Relaxed structures from a DFT study of the step N-MoF5* + N2H4 → N-MoF4(NHNH2)* + HF (earlier: MoF6 binds at N-H and loses F as HF; one surface proton had also moved) on β-Si3N4(0001) with 6.0 NH2 and 6.0 NH per nm²

They can include metastable forms, forms that only their symmetry keeps from distorting, and reference structures, such as a clean host or a free molecule. Many lattices were held, and may come from another functional. Learned potentials proposed many of the starting structures, and made any amorphous part.

A slab (5 F, 44 H, 1 Mo, 69 N and 45 Si atoms), relaxed in r2SCAN+rVV10 with the first 60 atoms held:
164
Lattice="13.1581 0 0 -6.5791 11.3953 0 0 0 22" pbc="T T F"
H 10.907 0.976 4.75
H 6.859 1.361 4.75
H 1.971 1.461 4.75
H 4.328 4.775 4.75
H 0.28 5.159 4.75
H 8.55 5.26 4.75
H -2.251 8.573 4.75
H 6.859 8.958 4.75
H 1.971 9.058 4.75
H 4.546 1.866 5.11
H -0.657 2.727 5.11
H 9.269 3.005 5.109
H -2.033 5.664 5.11
H 5.922 6.525 5.11
H 2.689 6.803 5.109
H 4.546 9.463 5.11
H -0.657 10.323 5.11
H -3.89 10.602 5.109
N 8.772 0 5.947
Si 10.487 0.212 5.947
Si 7.731 1.379 5.947
Si 1.52 2.207 5.947
N -0.203 2.392 5.947
N 4.609 2.426 5.947
N 8.752 2.779 5.947
N 2.193 3.798 5.947
Si 3.908 4.011 5.947
Si 1.152 5.177 5.947
Si 8.099 6.006 5.947
N -1.97 6.225 5.947
N 6.376 6.191 5.947
N 2.173 6.577 5.947
N -4.386 7.597 5.947
Si -2.672 7.809 5.947
Si 7.731 8.975 5.947
Si 1.52 9.804 5.947
N -0.203 9.989 5.947
N 4.609 10.023 5.947
N -4.406 10.375 5.947
N 4.386 0 7.399
N 10.985 1.02 7.399
N 1.97 1.372 7.399
N 6.783 1.406 7.399
Si 5.059 1.591 7.399
Si -1.152 2.42 7.399
Si 9.251 3.586 7.399
N -2.193 3.799 7.399
N 4.406 4.818 7.399
N 0.203 5.205 7.399
N 8.549 5.171 7.399
Si -1.52 5.389 7.399
Si 5.427 6.218 7.399
Si 2.672 7.384 7.399
N 4.386 7.597 7.399
N -2.173 8.617 7.399
N 1.97 8.969 7.399
N 6.782 9.003 7.399
Si 5.059 9.188 7.399
Si -1.152 10.017 7.399
Si -3.908 11.183 7.399
N -0.219 2.397 8.847
N 4.62 2.418 8.847
N 8.762 2.792 8.844
Si 3.912 3.998 8.849
Si 1.155 5.178 8.848
N -1.96 6.214 8.841
N 6.364 6.184 8.84
N 2.191 6.577 8.849
Si 1.499 9.813 8.836
N -0.221 9.991 8.842
N -4.399 10.395 8.846
Si 10.494 0.201 8.856
Si 7.738 1.393 8.855
Si 1.504 2.205 8.852
N 2.19 3.798 8.875
Si 8.091 6.008 8.851
N -4.386 7.599 8.872
Si -2.666 7.801 8.853
Si 7.741 8.99 8.854
N 4.616 10.006 8.85
N 2.193 11.394 8.87
Si 2.71 7.431 10.25
N 10.993 0.998 10.31
N 1.957 1.387 10.307
N 6.798 1.423 10.305
Si 5.084 1.592 10.312
Si -1.166 2.405 10.31
Si 9.243 3.602 10.311
N 4.386 4.821 10.302
N 0.213 5.236 10.308
N 8.54 5.179 10.301
Si -1.521 5.389 10.305
Si 5.435 6.2 10.304
N -2.169 8.603 10.302
N 1.944 8.959 10.284
N 6.806 9.019 10.31
Si 5.094 9.195 10.316
Si -1.173 10.01 10.304
Si -3.913 11.205 10.311
N 4.384 0.01 10.395
N -2.193 3.798 10.396
N 4.405 7.596 10.392
N -0.15 2.429 11.683
N 4.594 2.469 11.698
N 8.74 2.735 11.691
N 6.434 6.215 11.683
N -2.013 6.257 11.685
N 2.199 6.557 11.748
Si 1.529 9.841 11.722
N -0.159 10.016 11.671
N 4.56 10.046 11.69
N -4.409 10.339 11.693
Si 10.481 0.226 11.784
Si 7.718 1.369 11.782
Si 1.542 2.21 11.775
Si 3.915 4.023 11.771
Si 1.093 5.102 11.777
Si 8.133 6.013 11.771
Si -2.672 7.837 11.781
Si 7.732 8.968 11.786
N 8.776 0.007 11.865
N 2.202 3.815 11.9
N -4.376 7.605 11.913
H 3.057 6.288 12.288
H 4.226 1.84 12.412
H 9.48 2.706 12.395
H -0.546 2.986 12.438
H -2.439 5.63 12.371
H 6.104 6.913 12.354
H 1.795 7.292 12.37
H -3.661 10.311 12.387
H -0.509 10.646 12.393
H 4.356 9.446 12.488
N 4.274 5.017 13.122
N 1.946 8.926 13.111
N 10.878 1.099 13.21
N 6.768 1.237 13.203
N 2.113 1.415 13.185
N 0.162 5.173 13.198
N 8.703 5.193 13.171
N -2.237 8.725 13.187
N 6.756 8.857 13.187
H 5.224 5.304 13.306
H -0.552 5.887 13.257
H 1.806 0.469 13.361
H 11.854 1.227 13.437
H 8.382 4.252 13.352
H -1.263 8.856 13.426
H 6.151 1.983 13.482
H 6.069 9.541 13.46
H 7.24 0.813 13.995
H 10.364 0.767 14.022
H 2.105 1.968 14.033
H 3.731 4.927 13.97
H 8.726 5.742 14.02
H 7.169 8.425 14.001
H -2.76 8.479 14.018
H 0.698 5.137 14.059
F 4.135 8.871 14.628
F 2.442 6.852 14.813
Mo 2.247 8.74 14.844
F 2.126 10.627 15.059
F 0.436 8.493 15.287
F 2.604 8.775 16.72

A slab (5 F, 44 H, 1 Mo, 69 N and 45 Si atoms), relaxed in rev-vdW-DF2 with the first 60 atoms held:
164
Lattice="13.1581 0 0 -6.5791 11.3953 0 0 0 22" pbc="T T F"
H 10.907 0.976 4.75
H 6.859 1.361 4.75
H 1.971 1.461 4.75
H 4.328 4.775 4.75
H 0.28 5.159 4.75
H 8.55 5.26 4.75
H -2.251 8.573 4.75
H 6.859 8.958 4.75
H 1.971 9.058 4.75
H 4.546 1.866 5.11
H -0.657 2.727 5.11
H 9.269 3.005 5.109
H -2.033 5.664 5.11
H 5.922 6.525 5.11
H 2.689 6.803 5.109
H 4.546 9.463 5.11
H -0.657 10.323 5.11
H -3.89 10.602 5.109
N 8.772 0 5.947
Si 10.487 0.212 5.947
Si 7.731 1.379 5.947
Si 1.52 2.207 5.947
N -0.203 2.392 5.947
N 4.609 2.426 5.947
N 8.752 2.779 5.947
N 2.193 3.798 5.947
Si 3.908 4.011 5.947
Si 1.152 5.177 5.947
Si 8.099 6.006 5.947
N -1.97 6.225 5.947
N 6.376 6.191 5.947
N 2.173 6.577 5.947
N -4.386 7.597 5.947
Si -2.672 7.809 5.947
Si 7.731 8.975 5.947
Si 1.52 9.804 5.947
N -0.203 9.989 5.947
N 4.609 10.023 5.947
N -4.406 10.375 5.947
N 4.386 0 7.399
N 10.985 1.02 7.399
N 1.97 1.372 7.399
N 6.783 1.406 7.399
Si 5.059 1.591 7.399
Si -1.152 2.42 7.399
Si 9.251 3.586 7.399
N -2.193 3.799 7.399
N 4.406 4.818 7.399
N 0.203 5.205 7.399
N 8.549 5.171 7.399
Si -1.52 5.389 7.399
Si 5.427 6.218 7.399
Si 2.672 7.384 7.399
N 4.386 7.597 7.399
N -2.173 8.617 7.399
N 1.97 8.969 7.399
N 6.782 9.003 7.399
Si 5.059 9.188 7.399
Si -1.152 10.017 7.399
Si -3.908 11.183 7.399
Si 10.496 0.208 8.872
Si 7.731 1.391 8.871
Si 1.509 2.2 8.868
N -0.219 2.399 8.859
N 4.618 2.418 8.86
N 8.764 2.79 8.857
N 2.19 3.798 8.894
Si 3.914 4.005 8.865
Si 1.147 5.176 8.865
Si 8.096 6.002 8.867
N -1.962 6.214 8.854
N 6.364 6.186 8.853
N 2.192 6.574 8.861
N -4.386 7.599 8.89
Si -2.664 7.808 8.87
Si 7.734 8.989 8.87
Si 1.503 9.806 8.854
N -0.221 9.992 8.855
N 4.614 10.006 8.862
N -4.398 10.394 8.859
N 2.193 11.393 8.889
N 11.001 0.996 10.339
N 1.952 1.383 10.336
N 6.796 1.431 10.334
Si 5.077 1.598 10.337
Si -1.156 2.408 10.336
Si 9.241 3.592 10.336
N 4.39 4.822 10.332
N 0.211 5.243 10.337
N 8.536 5.175 10.33
Si -1.528 5.396 10.332
Si 5.445 6.203 10.33
Si 2.707 7.42 10.277
N -2.164 8.602 10.332
N 1.939 8.953 10.315
N 6.804 9.026 10.339
Si 5.087 9.202 10.341
Si -1.163 10.013 10.33
Si -3.916 11.196 10.337
N 4.384 0.01 10.417
N -2.193 3.798 10.419
N 4.406 7.597 10.417
N -0.153 2.434 11.731
N 4.594 2.462 11.745
N 8.746 2.739 11.739
N 6.43 6.218 11.73
N -2.014 6.252 11.734
N -0.163 10.02 11.718
N 4.559 10.042 11.737
N -4.404 10.343 11.743
Si 10.486 0.235 11.829
Si 7.708 1.372 11.827
Si 1.546 2.204 11.819
Si 3.922 4.028 11.814
Si 1.084 5.106 11.822
Si 8.136 6.005 11.814
N 2.203 6.56 11.797
Si -2.666 7.844 11.826
Si 7.724 8.971 11.829
Si 1.533 9.834 11.768
N 8.776 0.01 11.909
N 2.204 3.817 11.946
N -4.376 7.605 11.96
H 3.073 6.279 12.337
H 4.193 1.824 12.449
H 9.51 2.685 12.432
H -2.471 5.616 12.409
H 6.109 6.945 12.392
H 1.81 7.313 12.425
H -3.629 10.288 12.423
H -0.508 10.681 12.432
H -0.544 3.028 12.474
H 4.328 9.425 12.525
N 2.136 1.408 13.237
N 4.274 5.041 13.17
N 8.723 5.182 13.223
N -2.244 8.749 13.241
N 6.737 8.842 13.238
N 1.956 8.922 13.171
N 10.875 1.123 13.262
N 6.749 1.224 13.255
N 0.142 5.159 13.252
H 5.233 5.336 13.347
H -0.587 5.872 13.304
H 1.837 0.448 13.409
H 8.407 4.229 13.4
H 11.859 1.269 13.488
H 6.112 1.968 13.531
H -1.263 8.89 13.487
H 6.049 9.537 13.517
H 3.742 4.919 14.033
H 7.236 0.811 14.056
H 10.363 0.782 14.083
H 2.11 1.966 14.092
H 0.685 5.136 14.119
H 8.729 5.737 14.08
H 7.179 8.43 14.06
H -2.77 8.483 14.075
F 4.118 8.895 14.759
F 2.404 6.862 14.928
Mo 2.217 8.762 14.928
F 2.092 10.665 15.113
F 0.376 8.537 15.319
F 2.514 8.814 16.825

A slab (5 F, 44 H, 1 Mo, 69 N and 45 Si atoms), relaxed in PBEsol with the first 60 atoms held:
164
Lattice="13.1581 0 0 -6.5791 11.3953 0 0 0 22" pbc="T T F"
H 10.907 0.976 4.75
H 6.859 1.361 4.75
H 1.971 1.461 4.75
H 4.328 4.775 4.75
H 0.28 5.159 4.75
H 8.55 5.26 4.75
H -2.251 8.573 4.75
H 6.859 8.958 4.75
H 1.971 9.058 4.75
H 4.546 1.866 5.11
H -0.657 2.727 5.11
H 9.269 3.005 5.109
H -2.033 5.664 5.11
H 5.922 6.525 5.11
H 2.689 6.803 5.109
H 4.546 9.463 5.11
H -0.657 10.323 5.11
H -3.89 10.602 5.109
N 8.772 0 5.947
Si 10.487 0.212 5.947
Si 7.731 1.379 5.947
Si 1.52 2.207 5.947
N -0.203 2.392 5.947
N 4.609 2.426 5.947
N 8.752 2.779 5.947
N 2.193 3.798 5.947
Si 3.908 4.011 5.947
Si 1.152 5.177 5.947
Si 8.099 6.006 5.947
N -1.97 6.225 5.947
N 6.376 6.191 5.947
N 2.173 6.577 5.947
N -4.386 7.597 5.947
Si -2.672 7.809 5.947
Si 7.731 8.975 5.947
Si 1.52 9.804 5.947
N -0.203 9.989 5.947
N 4.609 10.023 5.947
N -4.406 10.375 5.947
N 4.386 0 7.399
N 10.985 1.02 7.399
N 1.97 1.372 7.399
N 6.783 1.406 7.399
Si 5.059 1.591 7.399
Si -1.152 2.42 7.399
Si 9.251 3.586 7.399
N -2.193 3.799 7.399
N 4.406 4.818 7.399
N 0.203 5.205 7.399
N 8.549 5.171 7.399
Si -1.52 5.389 7.399
Si 5.427 6.218 7.399
Si 2.672 7.384 7.399
N 4.386 7.597 7.399
N -2.173 8.617 7.399
N 1.97 8.969 7.399
N 6.782 9.003 7.399
Si 5.059 9.188 7.399
Si -1.152 10.017 7.399
Si -3.908 11.183 7.399
N -1.966 6.214 8.849
N 6.368 6.19 8.846
N -0.218 9.995 8.849
Si 10.495 0.209 8.865
Si 7.731 1.39 8.864
Si 1.509 2.201 8.861
N -0.217 2.401 8.854
N 4.615 2.419 8.854
N 8.765 2.786 8.85
N 2.19 3.798 8.893
Si 3.913 4.005 8.857
Si 1.146 5.176 8.86
Si 8.097 6.002 8.861
N 2.193 6.571 8.856
N -4.385 7.598 8.89
Si -2.665 7.807 8.862
Si 7.735 8.988 8.863
Si 1.505 9.807 8.85
N 4.611 10.008 8.856
N -4.398 10.391 8.853
N 2.193 11.394 8.889
N 11.008 0.997 10.326
N 1.946 1.375 10.324
N 6.789 1.437 10.32
Si 5.069 1.6 10.33
Si -1.154 2.412 10.329
Si 9.244 3.584 10.328
N 4.4 4.825 10.314
N 8.532 5.164 10.317
N 0.206 5.25 10.325
Si -1.533 5.396 10.324
Si 5.447 6.211 10.321
Si 2.708 7.414 10.272
N -2.157 8.605 10.317
N 1.938 8.947 10.305
N 6.799 9.031 10.324
Si 5.081 9.202 10.33
Si -1.162 10.02 10.319
Si -3.915 11.192 10.33
N 4.382 0.012 10.411
N -2.193 3.797 10.413
N 4.407 7.6 10.407
N -0.151 2.449 11.724
N 4.574 2.461 11.736
N 8.761 2.718 11.728
N -2.034 6.246 11.724
N 6.433 6.238 11.721
N -0.163 10.04 11.706
N 4.551 10.042 11.724
N -4.391 10.33 11.734
Si 10.48 0.233 11.804
Si 7.709 1.36 11.801
Si 1.549 2.215 11.794
Si 3.914 4.034 11.786
Si 1.091 5.122 11.802
Si 8.137 6.007 11.789
N 2.214 6.557 11.785
Si -2.673 7.845 11.799
Si 7.723 8.967 11.804
Si 1.529 9.824 11.755
N 8.774 0 11.902
N 2.201 3.825 11.929
N -4.379 7.604 11.946
H 3.096 6.232 12.312
H 6.16 7.029 12.342
H 4.076 1.831 12.396
H 9.56 2.587 12.379
H -0.495 3.13 12.422
H -2.571 5.619 12.36
H 1.861 7.331 12.431
H -3.581 10.196 12.373
H -0.455 10.784 12.371
H 4.275 9.422 12.499
N 4.27 5.089 13.102
N 6.719 1.199 13.199
N 10.869 1.157 13.206
N 2.17 1.393 13.175
H 8.503 4.169 13.239
N 0.113 5.158 13.2
N 8.751 5.159 13.162
H 5.231 5.429 13.191
H -0.668 5.824 13.164
N -2.249 8.786 13.181
N 6.714 8.816 13.19
N 1.938 8.9 13.152
H 1.936 0.399 13.25
H -1.263 9.019 13.326
H 11.853 1.377 13.368
H 6.023 1.913 13.413
H 5.988 9.489 13.43
H 7.196 0.835 14.029
H 3.801 4.964 14
H 7.165 8.457 14.032
H 10.414 0.806 14.056
H 2.083 1.881 14.068
H 0.613 5.208 14.091
H 8.69 5.645 14.057
H -2.677 8.48 14.056
F 4.131 8.911 14.664
F 2.445 6.877 14.915
Mo 2.247 8.76 14.903
F 2.11 10.646 15.082
F 0.449 8.529 15.381
F 2.646 8.83 16.768

A slab (4 F, 47 H, 1 Mo, 71 N and 45 Si atoms), relaxed in r2SCAN+rVV10 with the first 60 atoms held:
168
Lattice="13.1581 0 0 -6.5791 11.3953 0 0 0 23" pbc="T T F"
H 10.907 0.976 4.75
H 6.859 1.361 4.75
H 1.971 1.461 4.75
H 4.328 4.775 4.75
H 0.28 5.159 4.75
H 8.55 5.26 4.75
H -2.251 8.573 4.75
H 6.859 8.958 4.75
H 1.971 9.058 4.75
H 4.546 1.866 5.11
H -0.657 2.727 5.11
H 9.268 3.005 5.109
H -2.033 5.664 5.11
H 5.922 6.525 5.11
H 2.69 6.803 5.109
H 4.546 9.463 5.11
H -0.657 10.323 5.11
H -3.89 10.602 5.109
N 8.772 0 5.947
Si 10.487 0.212 5.947
Si 7.731 1.378 5.947
Si 1.52 2.207 5.947
N -0.203 2.392 5.947
N 4.609 2.426 5.947
N 8.752 2.779 5.947
N 2.193 3.798 5.947
Si 3.908 4.011 5.947
Si 1.152 5.177 5.947
Si 8.099 6.006 5.947
N -1.97 6.225 5.947
N 6.376 6.19 5.947
N 2.173 6.577 5.947
N -4.386 7.597 5.947
Si -2.672 7.809 5.947
Si 7.731 8.975 5.947
Si 1.52 9.804 5.947
N -0.203 9.989 5.947
N 4.609 10.023 5.947
N -4.406 10.375 5.947
N 4.386 0 7.399
N 10.985 1.02 7.399
N 1.97 1.372 7.399
N 6.782 1.406 7.399
Si 5.059 1.591 7.399
Si -1.152 2.42 7.399
Si 9.251 3.586 7.399
N -2.193 3.798 7.399
N 4.406 4.818 7.399
N 0.203 5.205 7.399
N 8.549 5.171 7.399
Si -1.52 5.39 7.399
Si 5.427 6.218 7.399
Si 2.672 7.384 7.399
N 4.386 7.597 7.399
N -2.173 8.617 7.399
N 1.97 8.969 7.399
N 6.782 9.003 7.399
Si 5.059 9.188 7.399
Si -1.152 10.017 7.399
Si -3.908 11.183 7.399
Si 1.504 2.207 8.85
N -0.22 2.398 8.845
N 4.621 2.418 8.845
N 8.76 2.795 8.846
Si 1.152 5.18 8.847
N -1.963 6.215 8.84
N 6.361 6.183 8.845
N 2.187 6.581 8.849
Si 1.5 9.809 8.846
N -0.22 9.985 8.847
N 4.616 10.007 8.849
N -4.397 10.39 8.843
Si 10.495 0.201 8.856
Si 7.742 1.392 8.852
N 2.188 3.8 8.872
Si 3.91 3.999 8.853
Si 8.088 6.008 8.853
N -4.385 7.597 8.869
Si -2.668 7.801 8.852
Si 7.739 8.987 8.86
N 2.194 11.391 8.875
Si 2.71 7.434 10.248
N 10.984 1.008 10.305
N 1.962 1.384 10.298
N 6.802 1.419 10.304
Si 5.086 1.583 10.301
Si -1.17 2.41 10.305
Si 9.238 3.608 10.313
N 4.38 4.815 10.312
N 0.208 5.24 10.304
N 8.521 5.181 10.311
Si -1.526 5.393 10.304
Si 5.422 6.197 10.304
N -2.167 8.598 10.305
N 1.936 8.958 10.308
N 6.809 9.015 10.317
Si 5.099 9.196 10.314
Si -1.165 10.001 10.311
Si -3.905 11.204 10.3
N 4.394 0.001 10.387
N 10.961 3.803 10.394
N 4.401 7.597 10.378
N -0.145 2.442 11.671
N 4.592 2.449 11.684
N 8.749 2.737 11.696
N 6.409 6.217 11.693
N -2.038 6.256 11.684
N 2.199 6.543 11.738
N -0.154 10.014 11.694
N 4.555 10.051 11.674
N -4.399 10.351 11.681
Si 10.49 0.229 11.785
Si 7.724 1.374 11.774
Si 1.546 2.203 11.767
Si 3.92 4.003 11.788
Si 1.094 5.082 11.766
Si 8.106 6.022 11.778
Si -2.701 7.835 11.773
Si 7.733 8.995 11.812
Si 1.54 9.838 11.76
N 8.778 0.012 11.899
N 2.205 3.804 11.888
N 8.756 7.607 11.904
H 3.057 6.316 12.279
H 4.221 1.822 12.399
H 9.499 2.687 12.389
H -0.518 3.034 12.412
H -2.485 5.626 12.355
H 5.958 6.749 12.434
H 1.766 7.258 12.355
H -3.672 10.347 12.395
H -0.502 10.685 12.381
H 4.512 9.482 12.516
N 10.924 1.127 13.186
N 6.745 1.273 13.193
N 2.108 1.413 13.185
N 4.307 4.849 13.204
N 0.141 5.152 13.172
N 8.676 5.205 13.182
H -0.608 5.833 13.173
N -2.261 8.728 13.176
N 2.003 8.922 13.158
H 11.91 1.329 13.288
H 8.372 4.256 13.347
N 6.927 9.153 13.305
H 1.795 0.474 13.386
H 6.113 2.038 13.389
H 5.226 5.194 13.418
H -1.281 8.872 13.371
H 6.37 9.989 13.436
H 6.427 8.395 13.75
F 4.454 7.701 13.793
H 3.634 5.086 13.921
H 10.598 0.643 14.019
H 7.28 1.029 14.018
H 2.12 1.987 14.018
H 0.683 5.218 14.028
H 8.66 5.754 14.032
H -2.792 8.512 14.009
F 2.294 6.558 14.636
Mo 2.825 8.431 14.641
F 3.885 10.05 14.717
H 0.523 9.465 15.373
N 1.363 9.057 15.768
F 3.608 8.077 16.404
N 1.205 8.892 17.128
H 2.104 8.593 17.502
H 0.881 9.746 17.572

A slab (4 F, 47 H, 1 Mo, 71 N and 45 Si atoms), relaxed in rev-vdW-DF2 with the first 60 atoms held:
168
Lattice="13.1581 0 0 -6.5791 11.3953 0 0 0 23" pbc="T T F"
H 10.907 0.976 4.75
H 6.859 1.361 4.75
H 1.971 1.461 4.75
H 4.328 4.775 4.75
H 0.28 5.159 4.75
H 8.55 5.26 4.75
H -2.251 8.573 4.75
H 6.859 8.958 4.75
H 1.971 9.058 4.75
H 4.546 1.866 5.11
H -0.657 2.727 5.11
H 9.268 3.005 5.109
H -2.033 5.664 5.11
H 5.922 6.525 5.11
H 2.69 6.803 5.109
H 4.546 9.463 5.11
H -0.657 10.323 5.11
H -3.89 10.602 5.109
N 8.772 0 5.947
Si 10.487 0.212 5.947
Si 7.731 1.378 5.947
Si 1.52 2.207 5.947
N -0.203 2.392 5.947
N 4.609 2.426 5.947
N 8.752 2.779 5.947
N 2.193 3.798 5.947
Si 3.908 4.011 5.947
Si 1.152 5.177 5.947
Si 8.099 6.006 5.947
N -1.97 6.225 5.947
N 6.376 6.19 5.947
N 2.173 6.577 5.947
N -4.386 7.597 5.947
Si -2.672 7.809 5.947
Si 7.731 8.975 5.947
Si 1.52 9.804 5.947
N -0.203 9.989 5.947
N 4.609 10.023 5.947
N -4.406 10.375 5.947
N 4.386 0 7.399
N 10.985 1.02 7.399
N 1.97 1.372 7.399
N 6.782 1.406 7.399
Si 5.059 1.591 7.399
Si -1.152 2.42 7.399
Si 9.251 3.586 7.399
N -2.193 3.798 7.399
N 4.406 4.818 7.399
N 0.203 5.205 7.399
N 8.549 5.171 7.399
Si -1.52 5.39 7.399
Si 5.427 6.218 7.399
Si 2.672 7.384 7.399
N 4.386 7.597 7.399
N -2.173 8.617 7.399
N 1.97 8.969 7.399
N 6.782 9.003 7.399
Si 5.059 9.188 7.399
Si -1.152 10.017 7.399
Si -3.908 11.183 7.399
Si 10.498 0.208 8.873
Si 7.734 1.39 8.869
Si 1.507 2.201 8.866
N -0.22 2.4 8.858
N 4.619 2.418 8.858
N 8.762 2.793 8.859
N 2.187 3.8 8.891
Si 3.912 4.005 8.867
Si 1.145 5.179 8.864
Si 8.094 6.002 8.869
N -1.965 6.214 8.852
N 6.362 6.185 8.856
N 2.189 6.578 8.861
N -4.385 7.597 8.889
Si -2.665 7.808 8.868
Si 7.732 8.987 8.876
Si 1.504 9.803 8.863
N -0.219 9.987 8.858
N 4.614 10.006 8.863
N -4.395 10.389 8.854
N 2.194 11.391 8.895
N 10.992 1.002 10.337
N 1.957 1.381 10.328
N 6.8 1.428 10.334
Si 5.079 1.592 10.328
Si -1.161 2.411 10.332
Si 9.235 3.598 10.34
N 4.386 4.814 10.338
N 0.206 5.247 10.334
N 8.517 5.176 10.341
Si -1.533 5.399 10.33
Si 5.432 6.2 10.327
Si 2.706 7.422 10.277
N -2.161 8.598 10.334
N 1.93 8.952 10.336
N 6.809 9.024 10.349
Si 5.093 9.202 10.341
Si -1.156 10.006 10.336
Si -3.906 11.196 10.325
N 4.394 0.004 10.41
N 10.96 3.802 10.418
N 4.403 7.597 10.405
N -0.15 2.447 11.72
N 4.591 2.444 11.737
N 8.755 2.739 11.746
N -2.042 6.25 11.73
N 6.406 6.219 11.738
N -0.16 10.022 11.739
N 4.547 10.04 11.723
N -4.387 10.353 11.727
Si 10.494 0.233 11.832
Si 7.716 1.375 11.82
Si 1.548 2.197 11.812
Si 3.924 4.012 11.825
Si 1.086 5.091 11.812
Si 8.111 6.015 11.823
N 2.209 6.544 11.788
Si -2.696 7.842 11.817
Si 1.542 9.83 11.803
N 8.777 0.012 11.944
N 2.205 3.806 11.934
Si 7.727 9.002 11.859
N 8.756 7.609 11.954
H 3.082 6.282 12.321
H 4.175 1.807 12.434
H 9.527 2.668 12.43
H -2.514 5.612 12.395
H 1.804 7.28 12.42
H -3.632 10.325 12.428
H -0.499 10.724 12.417
H -0.518 3.072 12.452
H 5.96 6.783 12.47
H 4.481 9.45 12.561
N 10.919 1.143 13.242
N 6.728 1.256 13.247
N 2.131 1.404 13.236
N 4.285 4.93 13.222
N 0.125 5.148 13.228
N 8.696 5.196 13.235
H -0.642 5.824 13.215
N -2.257 8.751 13.226
N 1.999 8.907 13.207
H 11.909 1.366 13.349
H 1.832 0.447 13.423
H 6.077 2.017 13.443
H 8.405 4.232 13.394
H -1.266 8.907 13.403
N 6.924 9.176 13.364
H 5.217 5.247 13.464
H 6.376 10.031 13.484
H 6.403 8.425 13.822
H 3.627 5.033 13.995
F 4.458 7.781 14.017
H 10.585 0.655 14.083
H 7.274 1.016 14.079
H 2.103 1.978 14.081
H 0.674 5.243 14.089
H 8.669 5.749 14.093
H -2.773 8.508 14.073
F 2.261 6.569 14.763
Mo 2.749 8.465 14.759
F 3.736 10.142 14.878
H 0.352 9.466 15.284
N 1.173 9.08 15.757
F 3.402 8.179 16.595
N 0.913 8.948 17.108
H 0.515 9.802 17.51
H 1.79 8.678 17.57
